Relaxed structures from a DFT study of an O vacancy near the interface of amorphous HfO2 on amorphous In2O3

They can include metastable forms and reference structures, such as a clean host or a free molecule. Learned potentials proposed many of the starting structures, and made any amorphous part.

A reaction's end (HHf40In52O157, charge +1), relaxed in HSE06:
250
Lattice="11 0 0 0 11 0 0 0 26.2338" pbc="T T T"
O 10.884 9.496 0.026
Hf 5.516 5.539 0.339
O 9.517 7.187 0.321
Hf 7.717 8.124 0.251
O 5.79 9.47 0.282
O 10.987 4.537 0.393
O 3.823 6.487 0.538
In 9.835 0.233 0.63
O 1.051 0.856 0.558
O 7.739 0.839 0.726
In 1.751 5.699 0.661
O 2.709 3.685 0.99
O 2.75 9.72 1.101
In 5.729 0.365 1.386
In 0.759 2.896 1.397
In 4.243 8.329 1.402
O 3.783 1.3 1.593
O 6.468 7.165 1.631
O 8.634 9.343 1.706
O 9.9 1.97 1.892
In 10.697 8.359 1.933
In 7.947 2.868 2.028
O 5.55 4.649 2.109
O 1.475 7.283 2.103
In 2.108 0.179 2.445
O 6.111 2.054 2.604
In 4.186 3.104 2.683
O 0.992 4.798 2.879
O 8.268 4.725 3.011
O 0.198 10.204 3.086
O 5.639 10.243 3.239
O 1.354 1.983 3.279
In 6.554 5.935 3.43
O 4.176 7.619 3.386
In 7.465 9.237 3.371
In 10.144 5.367 3.617
In 2.336 6.504 3.81
O 10.021 7.467 3.767
In 10.286 1.468 3.918
O 8.249 2.022 4.085
O 3.467 4.554 4.16
In 6.329 1.001 4.543
O 7.17 7.589 4.475
O 2.659 10.603 4.495
O 4.35 2.061 4.627
In 1.556 3.653 4.638
O 10.419 3.458 4.75
In 4.194 9.105 4.864
O 7.856 10.467 4.979
In 0.776 9.64 5.056
O 2.204 8.092 5.319
O 6.388 5.048 5.403
In 8.298 3.597 5.5
O 1.249 5.625 5.567
O 10.679 0.498 5.689
O 9.204 5.511 5.674
In 8.931 7.538 5.659
In 4.765 3.777 5.79
In 3.189 0.935 6.097
O 6.681 2.426 6.19
O 5.075 10.746 6.151
O 1.803 2.587 6.401
O 10.326 8.925 6.474
O 4.608 7.969 6.636
In 8.967 10.593 6.674
In 10.729 4.979 7.012
In 2.576 6.765 7.002
In 5.986 6.377 7.115
O 4.142 5.261 7.213
O 7.543 7.891 7.196
O 4.195 2.409 7.438
O 9.618 3.145 7.425
In 0.323 1.61 7.513
O 1.883 10.947 7.546
In 5.981 1.399 7.816
In 5.708 9.373 7.857
O 1.524 5.044 8.14
O 7.392 10.802 8.108
O 10.012 6.466 8.334
O 10.117 0.123 8.386
In 2.949 3.657 8.529
O 7.224 5.214 8.615
O 1.637 7.703 8.589
In 0.302 9.267 8.557
O 4.71 10.994 8.957
In 8.2 7.203 9.111
O 5.887 7.737 9.151
O 1.504 2.195 9.335
In 8.661 3.529 9.323
In 2.657 0.367 9.518
O 6.586 2.455 9.536
In 0.631 6.066 9.718
O 9.495 8.889 9.722
O 10.417 4.347 9.998
In 8.64 10.838 10.014
O 3.997 4.283 10.173
In 5.987 4.543 10.177
O 1.31 10.028 10.315
O 9.261 1.832 10.604
In 5.602 0.909 10.766
O 6.597 10.062 10.921
In 0.374 2.9 11.083
O 3.635 1.134 11.229
O 7.82 7.34 11.23
In 5.599 8.059 11.193
O 7.767 4.31 11.304
O 0.35 7.196 11.419
O 1.627 4.84 11.529
O 3.487 7.573 11.571
O 5.655 5.962 11.738
In 1.806 8.698 11.787
In 9.577 8.271 11.851
In 3.596 5.461 11.992
O 8.937 10.296 12.119
In 8.294 2.645 12.4
O 6.655 1.347 12.472
O 1.107 1.779 12.729
In 7.589 5.863 12.783
In 3.15 2.186 12.932
O 10.221 3.691 12.853
In 0.186 5.531 12.959
H 2.715 9.903 12.966
O 4.44 3.728 13.102
In 7.015 10.387 13.122
O 5.589 8.847 13.234
O 0.129 8.99 13.3
O 9.436 6.749 13.425
In 10.143 10.777 13.733
O 9.255 1.617 13.983
O 7.251 3.668 14.203
O 3.961 6.051 14.198
O 1.523 4.085 14.29
Hf 0.196 2.648 14.518
O 3.681 1.064 14.583
O 6.513 6.257 14.585
O 0.808 6.504 14.727
O 8.822 9.318 14.694
In 2.31 10.439 14.651
Hf 5.361 4.348 14.808
Hf 4.848 7.917 14.869
O 6.939 0.331 15.106
O 0.55 0.536 15.077
Hf 10.502 8.001 15.157
Hf 2.425 5.52 15.534
Hf 7.974 2.231 15.58
O 1.305 8.884 15.63
O 9.724 3.572 15.655
O 4.027 9.701 15.705
O 3.623 3.884 15.933
O 6.398 8.447 15.937
Hf 4.975 0.611 16.13
O 5.933 2.58 16.206
O 9.266 6.442 16.26
O 3.408 7.211 16.36
O 9.183 0.797 16.52
Hf 8.106 10.046 16.515
O 0.969 2.42 16.552
Hf 7.286 6.784 16.562
O 5.801 5.321 16.719
O 10.088 9.297 16.898
Hf 9.452 4.644 17.296
Hf 0.145 0.771 17.369
O 1.768 5.04 17.382
Hf 2.243 8.5 17.375
O 8.068 3.17 17.471
O 6.262 10.675 17.458
O 3.697 1.083 17.576
Hf 2.611 3.107 17.633
O 7.924 8.316 17.829
O 1.532 10.389 17.871
Hf 6.286 3.937 18.017
O 0.678 7.45 18.081
O 7.725 5.55 18.281
O 4.452 3.359 18.547
O 10.666 4.396 18.783
O 8.505 10.373 18.783
O 1.555 1.661 18.915
Hf 9.953 8.587 18.852
O 10.139 1.519 19.014
O 3.239 9.035 19.114
Hf 6.596 9.652 19.13
Hf 2.968 0.127 19.36
Hf 1.246 5.794 19.372
O 5.877 7.81 19.363
O 2.186 3.872 19.621
O 3.155 6.296 19.566
O 9.063 7.179 19.942
O 5 10.668 19.937
Hf 0.293 2.886 20.126
O 6.15 4.443 20.081
Hf 7.164 6.377 20.262
O 10.504 9.887 20.268
Hf 8.988 0.561 20.421
Hf 4.136 3.61 20.524
Hf 4.046 7.685 20.504
O 7.242 1.765 20.604
O 0.498 7.425 20.596
O 3.703 1.652 20.781
O 7.241 10.198 21.045
O 0.327 4.879 21.155
O 1.958 10.703 21.19
O 9.647 2.415 21.325
O 8.464 5.09 21.297
O 5.484 6.667 21.509
Hf 5.679 0.73 21.561
Hf 7.462 3.46 21.843
Hf 0.866 9.065 21.75
Hf 9.93 6.497 21.851
O 1.146 2.435 21.975
O 3.243 4.673 21.956
O 7.818 7.531 22.036
O 2.789 8.052 22.035
O 5.407 2.806 22.146
O 9.345 0.079 22.377
O 10.024 8.479 22.651
O 4.282 10.9 22.734
Hf 2.521 1.041 22.803
Hf 8.069 9.521 22.893
Hf 1.361 4.414 22.991
O 0.709 6.434 23.139
O 6.462 4.777 23.169
Hf 10.267 1.732 23.275
Hf 6.462 6.799 23.407
O 6.802 0.294 23.496
O 8.25 2.747 23.505
Hf 4.447 4.382 23.623
O 6.163 8.828 23.628
O 0.859 0.546 23.798
O 3.032 2.794 23.807
O 1.147 8.989 23.846
O 9.296 6.226 23.935
O 10.803 3.601 23.973
O 4.561 6.423 23.992
Hf 2.604 7.277 24.023
O 2.529 5.194 24.457
Hf 5.026 10.28 24.553
Hf 10.465 7.845 24.721
O 8.572 8.97 24.808
O 3.165 0.44 24.868
O 3.499 8.914 24.917
O 9.391 1.076 25.005
Hf 7.465 1.729 25.098
In 9.442 4.643 25.28
O 6.884 6.55 25.426
O 4.993 3.898 25.523
Hf 1.772 10.127 25.534
O 5.509 1.117 25.572
O 1.243 7.269 25.599
In 3.572 2.253 25.878
O 7.904 3.525 26.168

A reaction's end (HHf40In52O157, charge +1), relaxed in HSE06:
250
Lattice="11 0 0 0 11 0 0 0 26.2338" pbc="T T T"
O 10.873 9.496 0.016
Hf 7.725 8.1 0.248
O 9.529 7.171 0.305
O 5.772 9.437 0.314
O 10.992 4.537 0.398
Hf 5.598 5.484 0.355
O 3.888 6.418 0.518
In 9.826 0.229 0.637
O 1.04 0.862 0.561
In 1.796 5.663 0.564
O 7.734 0.841 0.738
O 2.717 3.663 0.99
O 2.713 9.729 1.085
In 4.157 8.297 1.314
In 5.733 0.331 1.411
In 0.761 2.895 1.399
O 3.796 1.284 1.613
O 6.57 7.066 1.617
O 8.644 9.339 1.697
O 9.901 1.965 1.911
In 10.742 8.332 1.895
In 7.944 2.852 2.042
O 1.531 7.245 2.037
O 5.604 4.593 2.131
In 2.108 0.182 2.441
O 6.131 2.009 2.637
In 4.218 3.078 2.701
O 1.016 4.781 2.892
O 8.303 4.691 3.045
O 0.23 10.175 3.069
O 1.364 1.981 3.284
O 4.205 7.615 3.311
O 5.664 10.24 3.304
In 6.598 5.917 3.433
In 7.498 9.24 3.373
In 10.174 5.356 3.615
O 10.075 7.458 3.743
In 2.376 6.481 3.757
In 10.304 1.486 3.935
O 8.269 2.025 4.124
O 3.509 4.543 4.156
O 7.213 7.582 4.461
O 2.699 10.617 4.51
In 6.371 1.001 4.595
In 1.594 3.651 4.637
O 4.398 2.059 4.665
O 10.454 3.457 4.795
In 4.233 9.106 4.792
In 0.814 9.628 5.026
O 7.896 10.452 5.003
O 2.245 8.082 5.251
O 6.432 5.044 5.417
In 8.326 3.615 5.521
O 1.304 5.627 5.561
In 8.984 7.556 5.632
O 10.731 0.507 5.691
O 9.243 5.528 5.672
In 4.808 3.776 5.811
In 3.243 0.933 6.131
O 5.132 10.774 6.204
O 6.739 2.423 6.258
O 1.876 2.61 6.406
O 10.385 8.934 6.461
O 4.649 7.99 6.566
In 9.023 10.585 6.68
In 2.629 6.782 6.95
In 10.787 5.021 6.996
In 6.023 6.407 7.104
O 4.181 5.281 7.199
O 7.597 7.922 7.164
In 0.379 1.663 7.495
O 4.242 2.423 7.479
O 9.696 3.198 7.478
O 1.948 10.984 7.605
In 5.723 9.409 7.813
In 6.027 1.431 7.912
O 1.553 5.078 8.159
O 7.466 10.819 8.191
O 10.07 6.505 8.313
O 10.211 0.159 8.352
In 2.981 3.692 8.524
O 1.719 7.743 8.533
O 7.261 5.22 8.631
In 0.416 9.319 8.561
O 5.907 7.74 9.048
O 4.769 0.006 9.05
In 8.258 7.236 9.066
O 1.522 2.251 9.34
In 8.733 3.664 9.346
In 2.683 0.421 9.591
O 6.605 2.432 9.645
In 0.707 6.18 9.71
O 9.553 8.934 9.667
In 8.816 10.959 9.938
O 10.422 4.532 10.126
O 4.017 4.356 10.153
In 6.012 4.496 10.191
O 1.352 10.046 10.372
O 9.369 1.933 10.576
In 5.579 0.864 10.908
In 0.395 2.979 11.057
In 5.582 7.981 11.077
O 7.825 7.366 11.165
O 3.602 1.215 11.319
O 7.791 4.337 11.319
O 6.321 9.917 11.294
O 0.462 7.299 11.44
O 3.543 7.565 11.507
O 1.652 4.831 11.552
O 5.675 5.957 11.744
In 9.597 8.288 11.774
In 3.611 5.455 12.002
In 1.962 8.825 11.971
O 8.987 10.371 11.981
In 8.331 2.68 12.407
O 6.794 1.298 12.477
O 0.942 1.628 12.634
In 7.56 5.89 12.794
O 10.251 3.689 12.882
In 0.128 5.569 12.854
In 3.025 2.233 13.068
O 4.45 3.695 13.093
H 4.684 9.578 13.109
In 10.542 0.057 13.198
In 7.199 10.359 13.243
O 9.395 6.743 13.345
O 10.854 9.026 13.355
O 5.345 9.044 13.562
O 9.246 1.559 13.964
O 7.231 3.704 14.206
O 1.648 3.827 14.202
O 3.863 5.986 14.216
In 2.274 10.242 14.44
O 3.696 0.912 14.508
Hf 0.132 2.61 14.579
O 6.44 6.334 14.57
O 0.695 6.381 14.692
Hf 5.315 4.321 14.818
O 8.459 9.119 14.753
O 0.576 0.526 15.015
O 6.895 0.358 15.134
Hf 4.626 7.795 15.088
Hf 10.371 8.019 15.101
Hf 2.3 5.411 15.507
Hf 7.924 2.233 15.553
O 9.697 3.579 15.646
O 1.188 8.788 15.602
O 3.581 3.834 15.948
O 3.76 9.625 15.912
Hf 4.886 0.572 16.136
O 5.877 2.566 16.184
O 9.244 6.438 16.242
O 6.014 8.29 16.282
O 3.238 7.063 16.413
O 9.146 0.848 16.524
Hf 7.24 6.795 16.545
Hf 8.092 10.107 16.511
O 0.9 2.403 16.576
O 5.756 5.309 16.693
O 10.055 9.386 16.851
Hf 0.086 0.734 17.348
Hf 9.419 4.659 17.289
Hf 2.187 8.553 17.32
O 8.02 3.187 17.436
O 1.655 4.974 17.357
O 6.221 10.679 17.441
O 3.636 1.085 17.573
Hf 2.565 3.07 17.657
O 7.936 8.339 17.782
O 1.443 10.368 17.93
Hf 6.24 3.936 18.002
O 0.628 7.458 18.092
O 7.677 5.564 18.252
O 4.414 3.35 18.549
O 10.596 4.398 18.809
Hf 9.918 8.588 18.804
O 8.459 10.389 18.783
O 1.524 1.648 18.931
O 10.111 1.501 19.016
O 3.2 9.019 19.107
Hf 6.56 9.649 19.107
Hf 2.92 0.11 19.373
Hf 1.201 5.795 19.355
O 5.865 7.806 19.363
O 2.143 3.865 19.621
O 3.126 6.251 19.563
O 9.042 7.182 19.919
O 4.968 10.673 19.921
Hf 0.255 2.879 20.124
O 6.126 4.436 20.066
Hf 7.143 6.373 20.246
O 10.46 9.861 20.258
Hf 8.959 0.551 20.422
Hf 4.104 3.616 20.524
Hf 4.015 7.663 20.468
O 7.217 1.761 20.61
O 0.485 7.395 20.612
O 3.674 1.651 20.788
O 7.204 10.194 21.042
O 0.298 4.87 21.167
O 1.924 10.705 21.195
O 9.616 2.409 21.331
O 8.438 5.086 21.286
Hf 5.648 0.727 21.545
O 5.46 6.65 21.486
Hf 0.835 9.055 21.724
Hf 7.438 3.457 21.844
Hf 9.909 6.487 21.837
O 1.113 2.428 21.983
O 3.209 4.666 21.968
O 7.796 7.526 22.027
O 2.775 8.055 22.009
O 5.38 2.81 22.142
O 9.329 0.07 22.382
O 10.006 8.467 22.639
O 4.264 10.897 22.737
Hf 2.501 1.043 22.804
Hf 8.049 9.513 22.887
Hf 1.336 4.409 22.994
O 0.699 6.434 23.142
O 6.439 4.775 23.17
Hf 10.246 1.73 23.277
Hf 6.421 6.801 23.379
O 6.784 0.295 23.511
O 8.227 2.748 23.513
Hf 4.428 4.376 23.626
O 6.146 8.828 23.63
O 0.845 0.554 23.82
O 3.012 2.791 23.814
O 1.135 8.999 23.818
O 9.299 6.213 23.928
O 4.518 6.425 23.939
O 10.784 3.594 23.985
Hf 2.589 7.285 23.986
O 2.5 5.193 24.484
Hf 5.017 10.282 24.551
Hf 10.46 7.835 24.697
O 8.569 8.959 24.797
O 3.16 0.437 24.868
O 3.486 8.905 24.926
O 9.373 1.083 25.017
Hf 7.448 1.728 25.103
In 9.435 4.646 25.291
O 6.871 6.554 25.391
O 5.002 3.875 25.515
Hf 1.745 10.135 25.509
O 5.503 1.093 25.599
O 1.249 7.292 25.584
In 3.575 2.238 25.885
O 7.875 3.548 26.187

A reaction's end (HHf40In52O157, charge +1), relaxed in r2SCAN:
250
Lattice="11 0 0 0 11 0 0 0 26.2338" pbc="T T T"
O 10.889 9.502 0.011
Hf 7.726 8.144 0.22
Hf 5.572 5.498 0.325
O 9.527 7.17 0.278
O 5.831 9.476 0.258
O 10.986 4.582 0.408
O 3.882 6.464 0.522
In 9.836 0.245 0.619
O 1.067 0.849 0.559
In 1.796 5.714 0.6
O 7.733 0.879 0.73
O 2.72 3.698 0.99
O 2.787 9.697 1.104
In 5.73 0.358 1.383
In 0.765 2.921 1.405
In 4.303 8.307 1.401
O 3.783 1.29 1.586
O 6.509 7.191 1.638
O 8.666 9.365 1.667
O 9.907 2 1.871
In 10.722 8.358 1.909
In 7.932 2.875 2.036
O 5.574 4.626 2.102
O 1.512 7.287 2.084
In 2.124 0.171 2.44
O 6.098 2.039 2.623
In 4.181 3.091 2.691
O 1.014 4.797 2.891
O 8.233 4.708 3.1
O 0.199 10.217 3.088
O 5.637 10.186 3.223
O 1.378 1.98 3.285
In 7.497 9.192 3.337
O 4.256 7.517 3.384
In 6.475 5.963 3.45
In 10.148 5.365 3.613
O 9.987 7.477 3.728
In 2.356 6.47 3.795
In 10.296 1.427 3.892
O 8.256 1.969 4.066
O 3.491 4.539 4.175
In 6.346 0.963 4.546
O 7.134 7.597 4.514
O 2.699 10.58 4.476
O 4.351 2.026 4.633
O 10.414 3.436 4.725
In 1.556 3.64 4.659
In 4.244 9.07 4.83
O 7.886 10.419 4.967
In 0.816 9.639 5.07
O 2.239 8.073 5.288
In 8.304 3.608 5.446
O 6.401 5.036 5.41
O 1.258 5.616 5.58
In 8.94 7.549 5.646
O 10.705 0.495 5.692
O 9.233 5.52 5.699
In 4.789 3.74 5.804
In 3.207 0.908 6.099
O 5.123 10.724 6.145
O 6.704 2.417 6.184
O 1.835 2.605 6.441
O 10.361 8.907 6.478
O 4.622 7.935 6.617
In 8.986 10.581 6.675
In 2.61 6.753 6.998
In 10.75 4.988 7.056
In 6.011 6.357 7.11
O 4.169 5.218 7.243
O 7.567 7.907 7.206
O 9.642 3.134 7.421
In 0.325 1.602 7.515
O 4.22 2.361 7.454
O 1.896 10.917 7.516
In 6.014 1.369 7.816
In 5.734 9.343 7.836
O 7.416 10.778 8.132
O 1.553 5.064 8.171
O 10.105 6.551 8.34
O 10.134 0.097 8.394
In 2.945 3.625 8.506
O 7.268 5.194 8.598
O 1.741 7.722 8.616
In 0.299 9.203 8.563
O 4.725 10.949 8.962
In 8.252 7.17 9.095
O 5.881 7.668 9.115
O 1.501 2.177 9.332
In 8.673 3.52 9.311
In 2.654 0.329 9.502
O 6.605 2.434 9.541
O 9.486 8.869 9.747
In 0.709 6.115 9.773
O 10.42 4.396 9.985
In 8.68 10.835 10.032
In 5.986 4.529 10.149
O 3.995 4.213 10.192
O 1.254 10.045 10.309
O 9.295 1.836 10.598
In 5.595 0.879 10.767
O 6.603 10.018 10.951
In 0.357 2.898 11.062
In 5.763 8.037 11.149
O 3.62 1.084 11.233
O 7.826 7.266 11.224
O 7.748 4.288 11.294
O 1.625 4.862 11.51
O 0.426 7.281 11.478
O 3.478 7.633 11.571
O 5.619 5.954 11.739
In 9.556 8.242 11.872
In 3.599 5.342 12.021
In 1.741 8.97 11.996
O 8.921 10.301 12.142
In 8.288 2.618 12.384
O 6.641 1.32 12.482
H 3.808 7.852 12.458
O 1.089 1.775 12.709
O 10.209 3.685 12.838
In 7.564 5.778 12.841
In 3.133 2.145 12.939
In 0.17 5.543 12.959
O 4.455 3.68 13.14
O 5.47 8.796 13.234
In 6.981 10.347 13.169
O 9.386 6.688 13.431
O 10.93 8.925 13.409
In 10.059 10.757 13.837
O 9.221 1.629 13.991
O 3.874 6.086 14.142
O 7.243 3.708 14.195
O 1.529 4.071 14.251
In 2.316 10.293 14.394
O 3.683 0.978 14.544
Hf 0.192 2.629 14.505
O 6.444 6.265 14.626
O 8.671 9.296 14.726
O 0.733 6.461 14.789
Hf 5.342 4.33 14.854
Hf 4.798 7.906 14.951
O 6.88 0.342 15.123
O 0.559 0.527 15.069
Hf 10.457 7.984 15.209
Hf 2.379 5.508 15.535
Hf 7.946 2.24 15.581
O 9.716 3.575 15.645
O 1.257 8.871 15.637
O 3.931 9.67 15.798
O 3.589 3.875 15.932
O 6.343 8.461 15.997
Hf 4.907 0.593 16.132
O 5.9 2.6 16.191
O 9.219 6.439 16.271
O 3.398 7.155 16.389
O 9.152 0.804 16.5
O 0.954 2.432 16.542
Hf 8.048 10.061 16.543
Hf 7.251 6.792 16.601
O 5.763 5.321 16.763
O 10.057 9.341 16.893
Hf 0.132 0.766 17.34
Hf 9.44 4.641 17.289
Hf 2.257 8.547 17.326
O 1.73 5.037 17.384
O 8.052 3.165 17.472
O 6.21 10.688 17.48
O 3.66 1.104 17.584
Hf 2.582 3.107 17.648
O 7.922 8.322 17.847
O 1.483 10.388 17.915
Hf 6.274 3.934 18.047
O 0.681 7.475 18.064
O 7.714 5.548 18.3
O 4.43 3.371 18.549
O 10.64 4.416 18.794
Hf 9.967 8.606 18.845
O 8.468 10.403 18.782
O 1.528 1.674 18.919
O 10.113 1.539 18.995
O 3.227 9.04 19.115
Hf 6.567 9.667 19.149
O 5.86 7.811 19.334
Hf 2.94 0.137 19.368
Hf 1.233 5.819 19.36
O 2.158 3.883 19.631
O 3.161 6.263 19.577
O 9.081 7.185 19.927
O 4.97 10.686 19.945
Hf 0.267 2.904 20.122
O 6.13 4.462 20.096
Hf 7.162 6.397 20.249
O 10.482 9.911 20.268
Hf 8.965 0.59 20.406
Hf 4.105 3.643 20.526
Hf 4.036 7.684 20.485
O 7.212 1.791 20.578
O 0.511 7.449 20.587
O 3.679 1.682 20.784
O 7.215 10.224 21.053
O 0.315 4.911 21.166
O 1.939 10.733 21.19
O 9.608 2.462 21.317
O 8.454 5.112 21.293
O 5.486 6.685 21.502
Hf 5.651 0.761 21.56
Hf 0.862 9.091 21.736
Hf 7.458 3.476 21.831
Hf 9.925 6.516 21.836
O 1.114 2.458 21.981
O 3.22 4.707 21.971
O 7.815 7.57 22.004
O 2.793 8.066 22.024
O 5.387 2.83 22.158
O 9.331 0.119 22.369
O 10.025 8.511 22.636
O 4.263 10.91 22.729
Hf 2.493 1.056 22.814
Hf 8.07 9.549 22.882
Hf 1.342 4.437 23.007
O 6.466 4.79 23.174
O 0.687 6.463 23.167
Hf 10.249 1.77 23.274
Hf 6.482 6.811 23.388
O 6.792 0.325 23.496
O 8.233 2.778 23.507
Hf 4.451 4.394 23.614
O 6.175 8.839 23.633
O 0.829 0.579 23.807
O 3.007 2.814 23.808
O 1.167 9.027 23.82
O 9.253 6.269 23.901
O 10.778 3.643 23.989
O 4.568 6.435 23.967
Hf 2.629 7.302 24.001
O 2.514 5.22 24.491
Hf 5.036 10.298 24.54
Hf 10.48 7.867 24.691
O 8.594 9.012 24.798
O 3.152 0.434 24.862
O 3.53 8.911 24.911
O 9.371 1.114 25.007
Hf 7.444 1.769 25.097
In 9.418 4.72 25.308
O 6.902 6.559 25.416
O 4.995 3.887 25.508
Hf 1.791 10.1 25.548
O 5.497 1.129 25.571
O 1.279 7.348 25.598
In 3.551 2.25 25.873
O 7.851 3.594 26.18

A reaction's end (HHf40In52O157, charge +1), relaxed in r2SCAN:
250
Lattice="11 0 0 0 11 0 0 0 26.2338" pbc="T T T"
O 10.907 9.503 0.005
Hf 7.724 8.163 0.217
O 5.853 9.51 0.231
Hf 5.463 5.568 0.252
O 9.534 7.198 0.298
O 10.958 4.585 0.398
O 1.075 0.862 0.538
O 3.789 6.543 0.529
In 9.841 0.239 0.625
O 7.74 0.867 0.725
In 1.732 5.743 0.731
O 2.7 3.719 0.976
O 2.802 9.731 1.108
In 5.726 0.392 1.358
In 0.754 2.913 1.36
In 4.322 8.353 1.448
O 3.78 1.321 1.567
O 6.424 7.289 1.64
O 8.655 9.376 1.677
O 9.897 2.008 1.854
In 10.691 8.398 1.926
In 7.93 2.907 2.008
O 5.523 4.696 2.039
O 1.488 7.372 2.143
In 2.121 0.202 2.44
O 6.088 2.088 2.591
In 4.168 3.137 2.661
O 0.997 4.866 2.865
O 8.209 4.76 3.044
O 0.17 10.274 3.079
O 5.595 10.225 3.201
O 1.363 2.022 3.262
In 7.447 9.222 3.33
In 6.442 5.993 3.415
O 4.226 7.561 3.434
In 10.115 5.407 3.599
In 2.332 6.529 3.838
O 9.976 7.52 3.754
In 10.277 1.466 3.879
O 8.233 2.023 4.054
O 3.466 4.572 4.157
In 6.316 1.013 4.529
O 7.112 7.615 4.499
O 2.654 10.625 4.491
O 4.333 2.057 4.615
In 1.531 3.683 4.636
O 10.392 3.482 4.694
In 4.203 9.118 4.869
O 7.834 10.467 4.951
In 0.761 9.675 5.064
O 2.199 8.131 5.326
In 8.277 3.643 5.448
O 6.377 5.066 5.387
O 1.238 5.652 5.58
O 10.659 0.54 5.688
O 9.203 5.553 5.684
In 8.902 7.584 5.656
In 4.76 3.781 5.784
In 3.167 0.953 6.109
O 6.683 2.441 6.186
O 5.063 10.757 6.169
O 1.796 2.643 6.423
O 10.313 8.959 6.481
O 4.576 7.978 6.664
In 8.933 10.621 6.664
In 2.582 6.813 7.025
In 10.716 5.059 7.056
In 5.987 6.398 7.1
O 4.136 5.266 7.218
O 7.521 7.948 7.199
O 4.183 2.418 7.435
O 9.621 3.198 7.425
In 0.28 1.655 7.503
O 1.84 10.973 7.561
In 5.965 1.42 7.828
In 5.662 9.395 7.896
O 7.357 10.816 8.121
O 1.517 5.133 8.177
O 10.069 0.165 8.39
O 10.034 6.594 8.353
In 2.918 3.692 8.492
O 7.231 5.245 8.593
O 1.671 7.797 8.617
In 0.272 9.312 8.585
O 4.657 0.039 9.001
In 8.177 7.252 9.124
O 5.893 7.75 9.174
O 1.455 2.249 9.32
In 8.648 3.585 9.316
O 6.575 2.475 9.549
In 2.591 0.407 9.555
In 0.664 6.197 9.765
O 9.46 8.936 9.752
O 10.377 4.485 10.018
In 8.576 10.883 10.007
O 3.972 4.28 10.16
In 5.965 4.565 10.151
O 1.226 10.089 10.402
O 9.28 1.875 10.605
In 5.505 0.998 10.818
In 0.326 2.963 11.034
O 6.525 10.118 10.951
In 5.594 8.092 11.232
O 3.523 1.204 11.294
O 7.761 4.332 11.276
O 7.792 7.388 11.262
O 1.612 4.859 11.505
O 0.425 7.337 11.515
O 3.509 7.58 11.475
O 5.649 5.968 11.729
In 9.556 8.296 11.873
In 1.962 8.851 11.938
In 3.596 5.471 11.971
O 8.904 10.366 12.123
In 8.293 2.682 12.406
O 6.623 1.42 12.494
O 0.934 1.644 12.64
In 7.555 5.859 12.782
O 10.239 3.695 12.865
In 0.157 5.563 12.902
In 3.02 2.29 13.016
O 4.476 3.712 13.056
In 6.973 10.443 13.104
In 10.557 0.056 13.192
O 5.57 8.878 13.332
O 9.401 6.671 13.436
O 10.672 9.027 13.548
O 9.27 1.577 13.955
O 7.284 3.711 14.194
O 1.633 3.877 14.177
O 3.907 5.981 14.176
In 2.382 10.334 14.346
O 3.732 1.003 14.482
O 6.456 6.332 14.543
Hf 0.144 2.612 14.574
O 0.798 6.447 14.7
Hf 5.365 4.304 14.789
Hf 4.768 7.818 14.895
O 0.63 0.521 15.018
O 7.004 0.25 15.094
H 1.634 7.997 15.085
Hf 10.271 7.91 15.202
O 8.293 8.551 15.207
Hf 7.976 2.201 15.549
Hf 2.381 5.401 15.508
O 1.272 8.749 15.592
O 9.71 3.563 15.658
O 3.865 9.669 15.767
O 3.625 3.807 15.923
Hf 4.924 0.562 16.101
O 5.928 2.516 16.124
O 3.235 7.127 16.279
O 9.398 6.359 16.368
O 5.851 8.129 16.439
O 9.223 0.813 16.486
Hf 7.317 6.857 16.469
O 0.938 2.41 16.568
O 5.853 5.262 16.64
Hf 8.133 10.078 16.561
O 10.149 9.39 16.864
Hf 0.166 0.697 17.312
Hf 9.435 4.594 17.349
O 1.746 4.987 17.371
Hf 2.367 8.508 17.443
O 6.251 10.636 17.406
O 8.043 3.099 17.471
O 3.701 1.077 17.551
Hf 2.614 3.06 17.645
O 1.588 10.342 17.835
O 7.95 8.316 17.869
Hf 6.288 3.925 17.984
O 0.75 7.492 18.134
O 7.716 5.549 18.241
O 4.457 3.347 18.531
O 10.671 4.375 18.824
Hf 9.977 8.565 18.807
O 8.484 10.407 18.752
O 1.584 1.616 18.913
O 10.177 1.476 18.988
Hf 6.583 9.642 19.111
O 3.3 8.992 19.187
Hf 2.991 0.115 19.378
Hf 1.262 5.778 19.38
O 5.9 7.815 19.477
O 2.192 3.845 19.622
O 3.2 6.237 19.556
O 9.17 7.1 19.898
O 5.023 10.741 19.874
Hf 0.315 2.851 20.119
O 6.177 4.436 20.052
Hf 7.214 6.359 20.212
O 10.51 9.836 20.239
Hf 8.992 0.564 20.39
Hf 4.153 3.62 20.512
O 7.257 1.761 20.576
Hf 4.092 7.581 20.579
O 0.596 7.379 20.664
O 3.695 1.66 20.787
O 7.236 10.196 21.02
O 0.358 4.868 21.176
O 1.975 10.68 21.179
O 9.646 2.426 21.298
O 8.478 5.087 21.304
Hf 5.688 0.736 21.539
O 5.531 6.547 21.561
Hf 7.496 3.441 21.824
Hf 9.96 6.483 21.845
Hf 0.896 9.044 21.756
O 3.257 4.683 21.948
O 1.141 2.409 21.98
O 7.851 7.557 21.959
O 5.426 2.811 22.126
O 2.842 7.991 22.097
O 9.368 0.075 22.342
O 10.055 8.479 22.641
O 4.297 10.867 22.698
Hf 2.534 1.023 22.803
Hf 8.086 9.517 22.858
Hf 1.372 4.404 23.012
O 6.531 4.716 23.226
O 0.637 6.392 23.241
Hf 10.281 1.721 23.261
Hf 6.616 6.736 23.41
O 6.818 0.276 23.467
O 8.28 2.716 23.48
Hf 4.491 4.379 23.599
O 6.204 8.774 23.623
O 0.867 0.522 23.793
O 3.036 2.792 23.786
O 1.194 8.968 23.844
O 9.164 6.258 23.891
O 10.805 3.594 23.987
O 4.681 6.384 24.096
Hf 2.674 7.265 24.085
O 2.574 5.197 24.445
Hf 5.071 10.265 24.524
Hf 10.491 7.839 24.709
O 3.185 0.421 24.841
O 8.601 8.99 24.785
O 3.555 8.902 24.934
O 9.399 1.055 24.988
Hf 7.475 1.733 25.082
In 9.419 4.68 25.262
O 5.517 1.127 25.53
O 4.981 3.882 25.512
O 6.946 6.534 25.468
Hf 1.807 10.106 25.539
O 1.275 7.3 25.627
In 3.556 2.253 25.855
O 7.895 3.528 26.138
